Relaxed structures: PdAuIn2

Films of PdAuIn2 with (10-10) faces were cut to different thicknesses. Each has the bulk's composition, and bare surfaces. The in-plane lattice was held at the bulk's, and all atoms relaxed.

The (10-10) surface of PdAuIn2 (P-3m1), 3.6 Å film, relaxed in r2SCAN:
4
Lattice="4.23 0 0 0 5.486 0 0 0 15.4247" pbc="T T F"
In 0 1.293 6.797
Pd 2.115 0 7.712
Au 2.115 2.743 7.712
In 0 4.193 8.628

The (10-10) surface of PdAuIn2 (P-3m1), 3.6 Å film, relaxed in PBEsol:
4
Lattice="4.2028 0 0 0 5.4441 0 0 0 15.4247" pbc="T T F"
In 0 1.285 6.794
Pd 2.101 0 7.712
Au 2.101 2.722 7.712
In 0 4.16 8.631

The (10-10) surface of PdAuIn2 (P-3m1), 7.3 Å film, relaxed in r2SCAN:
8
Lattice="4.23 0 0 0 5.486 0 0 0 19.0616" pbc="T T F"
In 0 1.411 6.712
Pd 2.115 0.086 7.697
Au 2.115 2.858 7.783
In 0 4.284 8.895
In 2.115 1.202 10.166
Au 0 2.628 11.279
Pd 0 5.4 11.365
In 2.115 4.075 12.349

The (10-10) surface of PdAuIn2 (P-3m1), 7.3 Å film, relaxed in PBEsol:
8
Lattice="4.2028 0 0 0 5.4441 0 0 0 19.0616" pbc="T T F"
In 0 1.393 6.76
Pd 2.101 0.072 7.703
Au 2.101 2.829 7.789
In 0 4.246 8.902
In 2.101 1.198 10.159
Au 0 2.615 11.273
Pd 0 5.372 11.359
In 2.101 4.051 12.302

The (10-10) surface of PdAuIn2 (P-3m1), 10.9 Å film, relaxed in r2SCAN:
12
Lattice="4.23 0 0 0 5.486 0 0 0 22.6986" pbc="T T F"
In 0 1.261 6.727
Au 2.115 2.756 7.697
Pd 2.115 5.461 7.717
In 0 4.179 8.898
In 2.115 1.251 10.14
Pd 0 0 11.349
Au 0 2.743 11.349
In 2.115 4.235 12.558
In 0 1.307 13.801
Pd 2.115 0.025 14.982
Au 2.115 2.73 15.002
In 0 4.225 15.971

The (10-10) surface of PdAuIn2 (P-3m1), 10.9 Å film, relaxed in PBEsol:
12
Lattice="4.2028 0 0 0 5.4441 0 0 0 22.6986" pbc="T T F"
In 0 1.284 6.794
Au 2.101 2.761 7.727
Pd 2.101 5.44 7.743
In 0 4.162 8.918
In 2.101 1.254 10.157
Pd 0 0 11.349
Au 0 2.722 11.349
In 2.101 4.19 12.541
In 0 1.282 13.781
Pd 2.101 0.004 14.956
Au 2.101 2.684 14.971
In 0 4.16 15.904

The (10-10) surface of PdAuIn2 (P-3m1), 14.5 Å film, relaxed in r2SCAN:
16
Lattice="4.23 0 0 0 5.486 0 0 0 26.3356" pbc="T T F"
In 0 1.386 6.698
Pd 2.115 0.062 7.694
Au 2.115 2.842 7.726
In 0 4.262 8.893
In 2.115 1.25 10.142
Au 0 2.728 11.297
Pd 0 5.47 11.357
In 2.115 4.174 12.55
In 0 1.312 13.785
Pd 2.115 0.016 14.979
Au 2.115 2.758 15.039
In 0 4.236 16.193
In 2.115 1.224 17.443
Au 0 2.644 18.61
Pd 0 5.424 18.641
In 2.115 4.1 19.637

The (10-10) surface of PdAuIn2 (P-3m1), 14.5 Å film, relaxed in PBEsol:
16
Lattice="4.2028 0 0 0 5.4441 0 0 0 26.3356" pbc="T T F"
In 0 1.37 6.745
Pd 2.101 0.052 7.717
Au 2.101 2.815 7.749
In 0 4.222 8.919
In 2.101 1.241 10.153
Au 0 2.707 11.305
Pd 0 5.427 11.365
In 2.101 4.14 12.56
In 0 1.304 13.775
Pd 2.101 0.017 14.971
Au 2.101 2.737 15.03
In 0 4.203 16.183
In 2.101 1.222 17.417
Au 0 2.629 18.587
Pd 0 5.392 18.619
In 2.101 4.074 19.59
